Relaxed point defects in Bi2S6O21 (P-1)

Each is one defect in a periodic cell, named by the atoms that it adds and removes. Nearby atoms may have rearranged, and its site needn't be the most stable one. Unless it was free, the lattice is the bulk crystal's, which may come from another functional.

One O vacancy (Bi8O83S24), relaxed in r2SCAN:
115
Lattice="5.8029 10.2214 0.0379 -7.4435 10.1913 -0.0002 12.7305 -10.4644 11.5992" pbc="T T T"
O 0.081 17.384 0.333
O 0.996 1.677 0.635
O 0.19 11.878 0.654
S -1.92 8.469 0.846
S 4.73 8.496 0.876
S -1.769 3.338 1.098
O -3.313 9.277 1.137
S -2.548 13.563 1.116
O 3.312 9.295 1.151
O -0.364 4.265 1.254
O -1.149 14.49 1.319
O -2.098 7.13 1.388
O 4.527 7.153 1.401
O 3.827 4.277 1.525
O -0.879 9.226 1.537
O 5.734 9.262 1.599
O 2.977 14.469 1.563
O -2.392 12.446 2.05
O 4.219 12.455 2.081
O 2.43 0.098 2.457
O 1.282 5.505 2.46
O 1.609 10.306 2.468
O 0.464 15.698 2.618
S 3.563 -0.758 2.664
S 0.26 4.502 2.702
S 2.743 9.449 2.675
S 6.882 4.501 2.788
O 3.233 -2.094 3.117
O 0.817 3.235 3.143
O 2.404 8.109 3.113
Bi -0.686 11.093 3.095
Bi 5.932 11.119 3.133
O -0.015 13.412 3.204
Bi 3.581 5.906 3.293
Bi 2.747 16.115 3.318
O 4.645 -0.148 3.428
O 3.816 10.052 3.453
O 5.771 4.941 3.621
O -0.825 4.967 3.554
O 3.347 3.726 4.313
O -1.588 7.575 4.264
O 5.026 7.584 4.27
O 2.536 13.943 4.364
O 7.181 -0.7 4.895
O 2.312 1.607 4.924
O 6.344 9.498 4.92
O 5.687 1.912 5.019
O 1.489 11.826 4.967
O 4.856 12.114 5.04
O 0.569 7.198 5.148
O 7.172 7.201 5.17
S 6.727 -2.035 5.256
S 2.719 2.915 5.342
S 5.89 8.161 5.272
S 9.345 2.94 5.391
O 2.72 6.264 5.501
O 9.332 6.287 5.532
O 1.743 3.657 6.125
O 8.378 3.686 6.18
S 1.753 7.014 6.291
S 8.363 7.043 6.312
S 5.199 1.788 6.379
S 4.373 11.974 6.404
O 3.902 2.735 6.477
O 10.53 2.743 6.521
O 6.25 -2.149 6.62
O 5.402 8.039 6.631
O 9.609 -1.869 6.698
O 4.755 0.449 6.729
O 8.765 8.36 6.697
O 3.919 10.633 6.736
O 8.564 -3.983 7.317
O 6.054 2.377 7.381
O 12.682 2.352 7.406
O 7.739 6.249 7.354
O 11.926 5.033 8.048
O 5.335 5.022 8.104
O 7.288 -0.093 8.221
O 6.462 10.074 8.245
Bi 8.362 -6.175 8.359
Bi 7.483 4.07 8.404
O 11.122 -3.458 8.497
O 10.293 6.775 8.482
Bi 11.777 -1.167 8.566
Bi 5.185 -1.14 8.551
O 8.68 1.859 8.554
O 7.859 12.03 8.552
O 10.589 -5.766 8.935
S 11.642 -4.754 8.939
S 10.831 5.485 8.887
S 8.361 0.519 8.997
S 7.535 10.694 9.012
O 9.791 4.498 9.079
O 9.496 -0.335 9.199
O 8.676 9.845 9.216
O 6.882 -2.501 9.585
O 13.493 -2.462 9.716
O 8.1 -4.529 10.104
O 5.368 0.691 10.093
O 11.993 0.676 10.127
O 7.281 5.69 10.23
O 6.565 2.802 10.281
O 13.19 2.794 10.285
O 12.121 -4.64 10.383
O 11.436 5.685 10.357
O 7.789 0.66 10.523
O 14.417 0.657 10.537
S 12.836 6.598 10.553
S 13.689 -3.56 10.689
S 6.381 1.458 10.807
S 13.006 1.456 10.823
O 10.895 -1.958 11.018
O 10.116 8.277 11.049
O 10.959 -7.464 11.323
O 10.215 2.778 11.336
